Relaxed point defects in MgSc2S4 (Fd-3m)

Each is one defect in a periodic cell, named by the atoms that it adds and removes. Nearby atoms may have rearranged, and its site needn't be the most stable one. Unless it was free, the lattice is the bulk crystal's, which may come from another functional.

One S vacancy (Mg10S39Sc20), relaxed in r2SCAN+rVV10:
69
Lattice="10.6303 0 0 5.3151 -5.3151 10.6303 -10.6303 -5.3151 -15.9454" pbc="T T T"
S -5.238 -5.235 -13.37
Sc -2.621 -5.311 -13.3
S -0.036 -5.347 -13.233
Mg -6.631 -6.658 -11.96
S -0.082 -7.9 -10.723
S -2.582 -5.401 -10.724
Sc -0.01 -5.329 -10.663
S 2.573 -5.237 -10.576
Mg -4.007 -3.991 -9.326
S -2.731 -8.051 -8.057
S 0.081 -5.238 -8.072
S 2.578 -2.739 -8.072
Sc 2.654 -5.327 -7.98
Sc -0.007 -2.663 -7.985
Sc -5.301 -7.983 -7.929
S 2.746 -7.901 -7.884
S -5.4 -5.403 -7.898
Mg -1.318 -6.646 -6.652
S 2.728 -5.399 -5.401
S -0.086 -2.588 -5.408
Sc 2.694 -7.981 -5.307
S 5.279 -7.911 -5.341
Sc 5.302 -5.34 -5.325
Sc -2.666 -2.667 -5.325
S 2.565 -10.55 -5.238
S 0.077 -8.059 -5.235
S -2.746 -5.261 -5.234
S 5.389 -2.752 -5.238
Mg 1.311 -3.998 -3.979
Mg -3.667 -8.982 -3.666
Sc 0.013 -7.998 -2.684
S 2.56 -8.045 -2.73
S 5.394 -5.257 -2.745
Sc 7.952 -5.3 -2.679
S 7.891 -2.751 -2.738
Sc 5.3 -2.663 -2.661
S -0.125 -5.439 -2.602
S 2.723 -2.576 -2.568
Mg 3.971 -6.635 -1.321
Mg 9.301 -1.319 -1.321
S -0.124 -7.915 -0.125
S 8.026 -5.44 -0.125
S 5.225 -2.585 -0.084
Sc 7.953 -7.996 0.009
Sc -0.018 -5.328 -0.015
Sc 2.644 -2.617 0.011
S 2.72 -0.031 -0.027
Sc 5.293 -0.007 -0.003
S 5.397 -8.061 0.051
S 2.556 -5.223 0.071
S 0.067 -2.753 0.068
Mg 6.648 -4 1.313
Sc 2.642 -5.319 2.646
S 10.694 -5.227 2.561
S 2.577 -2.744 2.582
Sc 10.634 -2.622 2.643
S 2.728 -7.903 2.723
S 5.228 -5.401 2.729
S 8.055 -2.572 2.723
Mg 9.3 -6.639 3.988
S 2.732 -5.408 5.228
Sc 5.316 -5.318 5.314
Sc 7.967 -2.668 5.308
S 7.89 -5.242 5.412
S 5.393 -2.744 5.415
Mg 11.959 -3.991 6.643
S 5.392 -5.24 7.89
Sc 7.966 -5.307 8.015
S 10.545 -5.405 8.051
